Relaxed crystal structures

Ba2Mn(HPO4)2(H2PO4)2 (P21/c), relaxed in r2SCAN+U+rVV10:
{"group": "P2_1/c", "cell": {"a": 5.393, "b": 9.985, "c": 12.165, "beta": 99.98}, "sites": [["Ba", "4e", 0.1318, 0.1489, 0.3223], ["Mn", "2a", 0, 0, 0], ["H", "4e", 0.3009, 0.5346, 0.0716], ["H", "4e", 0.3788, 0.6796, 0.7553], ["H", "4e", 0.4226, 0.1795, 0.0588], ["P", "4e", 0.2396, 0.6975, 0.9484], ["P", "4e", 0.4204, 0.0132, 0.8072], ["O", "4e", 0.0783, 0.7179, 0.511], ["O", "4e", 0.1586, 0.692, 0.823], ["O", "4e", 0.1823, 0.0129, 0.8575], ["O", "4e", 0.2396, 0.5472, 0.9882], ["O", "4e", 0.3493, 0.0509, 0.1193], ["O", "4e", 0.3798, 0.5573, 0.1937], ["O", "4e", 0.479, 0.1658, 0.7875], ["O", "4e", 0.4728, 0.2366, 0.521]]}

NaMnPO4·H2O (P21), relaxed in r2SCAN+U+rVV10:
{"group": "P2_1", "cell": {"a": 7.288, "b": 4.989, "c": 5.453, "beta": 97.53}, "sites": [["Na", "2a", 0.5403, 0.96, 0.7237], ["Mn", "2a", 1.016, 0.0632, 0.8074], ["P", "2a", 0.2636, 0.5191, 0.7352], ["O", "2a", 0.2406, 0.8247, 0.7317], ["O", "2a", 0.4677, 0.4485, 0.7251], ["O", "2a", 0.1983, 0.4035, 0.9743], ["O", "2a", 0.1429, 0.3842, 0.5133], ["O", "2a", 0.8318, 0.4219, 0.791], ["H", "2a", 0.6984, 0.4328, 0.8058], ["H", "2a", 0.8448, 0.5362, 0.6488]]}

NaMnPO4·3H2O (P3), relaxed in r2SCAN+U+rVV10:
{"group": "P3", "cell": {"a": 5.674, "c": 4.773}, "sites": [["Na", "1b", "1/3", "2/3", 0.15], ["Mn", "1c", "2/3", "1/3", 0.1819], ["P", "1a", 0, 0, 0.0826], ["O", "1a", 0, 0, 0.4052], ["O", "3d", 0.2822, 0.0521, -0.0224], ["O", "3d", 0.4539, 0.4511, 0.491], ["H", "3d", 0.2815, 0.2835, 0.5359], ["H", "3d", 0.5569, 0.5413, 0.6595]]}

NaMnPO4·3H2O (P3), relaxed in r2SCAN:
{"group": "P3", "cell": {"a": 5.693, "c": 4.839}, "sites": [["Na", "1b", "1/3", "2/3", 0.15], ["Mn", "1c", "2/3", "1/3", 0.1778], ["P", "1a", 0, 0, 0.0821], ["O", "1a", 0, 0, 0.4009], ["O", "3d", 0.2831, 0.0566, -0.0206], ["O", "3d", 0.4528, 0.4482, 0.4854], ["H", "3d", 0.2799, 0.2806, 0.526], ["H", "3d", 0.5523, 0.5339, 0.6536]]}

LiMnPO4·3H2O (P3), relaxed in r2SCAN+U+rVV10:
{"group": "P3", "cell": {"a": 5.589, "c": 4.705}, "sites": [["Li", "1b", "1/3", "2/3", 0.208], ["Mn", "1c", "2/3", "1/3", 0.1356], ["P", "1a", 0, 0, 0.0434], ["O", "1a", 0, 0, 0.3723], ["O", "3d", 0.2785, 0.0306, -0.059], ["O", "3d", 0.4501, 0.4541, 0.4506], ["H", "3d", 0.2764, 0.2791, 0.4927], ["H", "3d", 0.5475, 0.5478, 0.6251]]}

LiMnPO4·3H2O (P31c), relaxed in r2SCAN+U+rVV10:
{"group": "P31c", "cell": {"a": 5.586, "c": 9.414}, "sites": [["Li", "2b", "1/3", "2/3", 0.104], ["Mn", "2b", "1/3", "2/3", 0.5655], ["P", "2a", 0, 0, 0.0209], ["O", "2a", 0, 0, 0.1853], ["O", "6c", 0.2774, 0.0276, 0.9698], ["O", "6c", 0.4513, 0.4529, 0.2244], ["H", "6c", 0.2757, 0.2794, 0.2453], ["H", "6c", 0.5502, 0.5447, 0.3116]]}

LiMnPO4·6H2O (R3), relaxed in r2SCAN+U+rVV10:
{"group": "R3", "cell": {"a": 5.742, "c": 21.395}, "sites": [["Li", "3a", 0, 0, 0.3903], ["Mn", "3a", 0, 0, 0.698], ["P", "3a", 0, 0, 0.0137], ["O", "3a", 0, 0, 0.0861], ["O", "9b", 0.2826, 0.0702, -0.0098], ["O", "9b", 0.445, 0.4456, 0.1011], ["O", "9b", 0.2972, 0.0228, 0.2057], ["H", "9b", 0.2759, 0.2709, 0.1074], ["H", "9b", 0.5329, 0.5201, 0.1417], ["H", "9b", 0.3662, 0.0344, 0.2488], ["H", "9b", 0.113, 0.8718, 0.2067]]}

LiMnPO4·6H2O (R3c), relaxed in r2SCAN+U+rVV10:
{"group": "R3c", "cell": {"a": 6.002, "c": 39.514}, "sites": [["Li", "6a", 0, 0, 0.0965], ["Mn", "6a", 0, 0, 0.358], ["P", "6a", 0, 0, 0.0108], ["O", "6a", 0, 0, 0.0496], ["O", "18b", 0.1572, 0.876, -0.0024], ["O", "18b", 0.5316, -0.0065, 0.0581], ["O", "18b", 0.3265, 0.1154, 0.116], ["H", "18b", 0.7159, 0.058, 0.058], ["H", "18b", 0.4862, 0.0489, 0.0788], ["H", "18b", 0.3582, 0.0178, 0.134], ["H", "18b", 0.3593, 0.2691, 0.1287]]}

Mn2(PO4)(OH)·5H2O (P1), relaxed in r2SCAN+U+rVV10:
{"group": "P1", "cell": {"a": 5.644, "b": 6.125, "c": 7.888, "alpha": 88.57, "beta": 67.36, "gamma": 121.5}, "sites": [["Mn", "1a", 0.5787, 0.2893, 0.132], ["Mn", "1a", 0.3234, 0.6379, 0.1148], ["P", "1a", 1.029, 1.0607, 0.0357], ["O", "1a", 0.8596, 0.9309, 0.2529], ["O", "1a", 0.3627, 0.126, -0.0467], ["O", "1a", 1.0507, 0.3257, -0.0005], ["O", "1a", 0.8282, 0.8678, -0.0519], ["O", "1a", 0.3834, 0.9117, 0.3026], ["O", "1a", 0.8462, 0.5167, 0.2822], ["O", "1a", 0.2805, 0.3796, 0.3126], ["O", "1a", 0.929, 0.6986, 0.6345], ["O", "1a", 0.6559, 0.1281, 0.5707], ["O", "1a", 0.4119, 0.5851, 0.617], ["H", "1a", 0.3517, 0.466, 0.4015], ["H", "1a", 0.5585, 0.9159, 0.3148], ["H", "1a", 0.8345, 0.6775, 0.2955], ["H", "1a", 0.1981, 0.8364, 0.4384], ["H", "1a", 0.7489, 0.3894, 0.4079], ["H", "1a", 0.9386, 0.7939, 0.7326], ["H", "1a", 0.6166, 0.1675, 0.694], ["H", "1a", 0.2462, 0.4808, 0.7489], ["H", "1a", 0.7345, 0.6496, 0.6308], ["H", "1a", 0.8785, 0.192, 0.4984], ["H", "1a", 0.4669, 0.7675, 0.6048]]}

LiMnPO4·6H2O (R3), relaxed in r2SCAN+U+rVV10:
{"group": "R3", "cell": {"a": 5.687, "c": 21.672}, "sites": [["Li", "3a", 0, 0, 0.7272], ["Mn", "3a", 0, 0, 0.3769], ["P", "3a", 0, 0, 0.0254], ["O", "3a", 0, 0, 0.097], ["O", "9b", 0.2356, 0.9592, 0.0029], ["O", "9b", 0.4469, 0.4435, 0.1106], ["O", "9b", 0.2965, 1.0155, 0.215], ["H", "9b", 0.2753, 0.2677, 0.117], ["H", "9b", 0.5288, 0.5241, 0.1507], ["H", "9b", 0.3525, 0.0402, 0.2589], ["H", "9b", 0.1097, 0.8646, 0.2151]]}

MnPO4·6H2O (P1), relaxed in r2SCAN+U+rVV10:
{"group": "P1", "cell": {"a": 5.436, "b": 5.567, "c": 7.703, "alpha": 70.2, "beta": 69.67, "gamma": 61.17}, "sites": [["Mn", "1a", 0, 0, 0], ["H", "1a", 0.0908, 0.4365, 0.7934], ["H", "1a", 0.1666, 0.9157, 0.3701], ["H", "1a", 0.24, 0.6087, 0.4839], ["H", "1a", 0.4163, 0.9869, 0.701], ["H", "1a", 0.4393, 0.6738, 0.8193], ["H", "1a", 0.5381, 0.157, 0.3785], ["H", "1a", 0.6015, 0.646, 0.476], ["H", "1a", 0.6353, 0.2633, 0.4949], ["H", "1a", 0.6796, 0.0895, 0.8123], ["H", "1a", 0.8986, 0.4285, 0.6789], ["H", "1a", 0.9202, 0.522, 0.3582], ["H", "1a", 0.9931, 0.8923, 0.6998], ["P", "1a", 0.3188, 0.296, 0.0766], ["O", "1a", 0.1364, 0.1188, 0.1474], ["O", "1a", 0.1484, 0.561, 0.1585], ["O", "1a", 0.2048, 0.7934, 0.4936], ["O", "1a", 0.3805, 0.8679, 0.8294], ["O", "1a", 0.3964, 0.3691, 0.8601], ["O", "1a", 0.4907, 0.1996, 0.5031], ["O", "1a", 0.6041, 0.1127, 0.1509], ["O", "1a", 0.7897, 0.4899, 0.4828], ["O", "1a", 0.8681, 0.9248, 0.8266], ["O", "1a", 0.9279, 0.397, 0.8056]]}

MnPO4·6H2O (P1), relaxed in r2SCAN:
{"group": "P1", "cell": {"a": 5.451, "b": 5.597, "c": 7.769, "alpha": 70.22, "beta": 69.72, "gamma": 61.24}, "sites": [["Mn", "1a", 0, 0, 0], ["H", "1a", 0.0945, 0.4321, 0.7931], ["H", "1a", 0.1691, 0.9144, 0.3707], ["H", "1a", 0.2397, 0.611, 0.4842], ["H", "1a", 0.4142, 0.9842, 0.7028], ["H", "1a", 0.4358, 0.6742, 0.8197], ["H", "1a", 0.5366, 0.1583, 0.3787], ["H", "1a", 0.6066, 0.6425, 0.4756], ["H", "1a", 0.6353, 0.2615, 0.4941], ["H", "1a", 0.6798, 0.0911, 0.8129], ["H", "1a", 0.9031, 0.4245, 0.6795], ["H", "1a", 0.9219, 0.5185, 0.3578], ["H", "1a", 0.9911, 0.8943, 0.7026], ["P", "1a", 0.3199, 0.2959, 0.074], ["O", "1a", 0.1412, 0.1161, 0.1434], ["O", "1a", 0.1472, 0.5593, 0.155], ["O", "1a", 0.2062, 0.7942, 0.4931], ["O", "1a", 0.3784, 0.8667, 0.8296], ["O", "1a", 0.3971, 0.3688, 0.8594], ["O", "1a", 0.4908, 0.1988, 0.5023], ["O", "1a", 0.6054, 0.1167, 0.1471], ["O", "1a", 0.7936, 0.487, 0.4818], ["O", "1a", 0.8671, 0.927, 0.8276], ["O", "1a", 0.9311, 0.3943, 0.805]]}

MnPO4·6H2O (Cc), relaxed in r2SCAN+U+rVV10:
{"group": "Cc", "cell": {"a": 5.584, "b": 9.474, "c": 14.096, "beta": 91.34}, "sites": [["Mn", "4a", 0, 0.0052, 0], ["H", "4a", 0.0418, 0.1528, 0.3525], ["H", "4a", 0.1054, 0.1624, 0.1888], ["H", "4a", 0.1669, 0.154, 0.6758], ["H", "4a", 0.1696, 0.4768, 0.188], ["H", "4a", 0.1725, 0.3803, 0.7443], ["H", "4a", 0.215, 0.1087, 0.8371], ["H", "4a", 0.2396, 0.4466, 0.3477], ["H", "4a", 0.2995, 0.3138, 0.9112], ["H", "4a", 0.311, 0.0894, 0.2476], ["H", "4a", 0.3344, 0.3043, 0.404], ["H", "4a", 0.3865, 0.0033, 0.8964], ["H", "4a", 0.4508, 0.2889, 0.2336], ["P", "4a", 0.494, 0.1658, 0.5389], ["O", "4a", 0.123, 0.1937, 0.7377], ["O", "4a", 0.1344, 0.481, 0.7507], ["O", "4a", 0.1876, 0.1622, 0.2515], ["O", "4a", 0.2168, 0.406, 0.082], ["O", "4a", 0.2618, 0.0751, 0.9011], ["O", "4a", 0.2644, 0.0879, 0.5732], ["O", "4a", 0.2736, 0.4029, 0.4114], ["O", "4a", 0.4709, 0.3414, 0.9169], ["O", "4a", 0.4876, 0.3229, 0.5754], ["O", "4a", 0.4996, 0.1672, 0.4306]]}
